Relaxed structures: Fm-3m K2Te(111) on P-3m1 Ba5Nb4O15(0001)

1 cell of K2Te(111) on 1 of Ba5Nb4O15(0001), with [1-10] along [11-20]; the film is strained by +0.7% and +0.7% in the plane and −0.5% along its normal. The learned potential PET-MAD placed the film on the substrate, for up to three pairs of terminations. DFT then relaxed up to 6 Å on each side of the interface, with the rest of the substrate held and the rest of the film rigid, and the same atoms of each slab alone.

The interface (10 Ba, 8 K, 8 Nb, 30 O and 4 Te atoms), relaxed in r2SCAN+rVV10:
60
Lattice="5.789 0 0 -2.8945 5.0134 0 0 0 53.76" pbc="T T F"
Ba 0.001 3.347 6.957
O 1.411 0.825 7.213
O 4.366 0.81 7.216
O 2.9 3.378 7.217
Nb 0 0.001 8.031
Ba 2.894 1.672 9.273
O -0.001 1.716 9.526
O -1.408 4.158 9.524
O 1.41 4.155 9.527
Nb 0 3.344 10.571
Ba 0 0 11.803
O 2.894 0 11.803
O -1.447 2.507 11.803
O 1.447 2.507 11.803
Nb 2.894 1.671 13.041
O 1.469 0.848 14.064
O 4.32 0.848 14.064
O 2.894 3.317 14.064
Ba 0 3.342 14.259
Nb 0 0 15.536
O 0 1.647 16.363
O -1.469 4.19 16.363
O 1.468 4.19 16.363
Ba 2.894 1.671 16.841
Ba 0 3.342 18.517
O 1.426 0.823 18.995
O 4.363 0.823 18.995
O 2.894 3.367 18.995
Nb 0 0 19.822
Ba 2.894 1.671 21.099
O 0 1.696 21.294
O -1.426 4.165 21.294
O 1.426 4.165 21.294
Nb 0 3.342 22.317
Ba 0 0 23.555
O 2.894 0 23.555
O -1.447 2.507 23.555
O 1.447 2.507 23.555
Nb 2.895 1.671 24.782
O 1.478 0.85 25.824
O 4.314 0.854 25.824
O 2.893 3.308 25.824
Ba 0.001 3.342 26.044
Nb -2.893 5.013 27.314
O 0.009 1.638 28.14
O -1.478 4.187 28.141
O 1.473 4.2 28.14
Ba 2.897 1.67 28.415
K 0.005 3.341 30.293
Te 2.901 1.669 31.789
K -2.887 5.011 32.853
K 2.903 1.67 35.244
Te -2.886 5.012 36.41
K 0.008 3.341 37.575
K -2.886 5.012 39.916
Te 0.008 3.341 41.082
K 2.903 1.67 42.247
K 0.016 3.35 44.577
Te 2.902 1.67 45.783
K 0.007 0.002 46.871

The strained slab of Fm-3m K2Te(111) alone (8 K and 4 Te atoms), relaxed in r2SCAN+rVV10:
12
Lattice="5.789 0 0 -2.8945 5.0134 0 0 0 30.24" pbc="T T F"
K 0.019 3.355 7.016
Te 2.912 1.68 8.079
K 0.018 0.006 9.274
K 2.904 1.672 11.598
Te 0.009 0.001 12.763
K 0.009 3.343 13.928
K 0.009 0.001 16.27
Te 0.009 3.343 17.435
K 2.904 1.672 18.6
K 0.017 3.352 20.93
Te 2.903 1.672 22.137
K 0.008 0.003 23.224
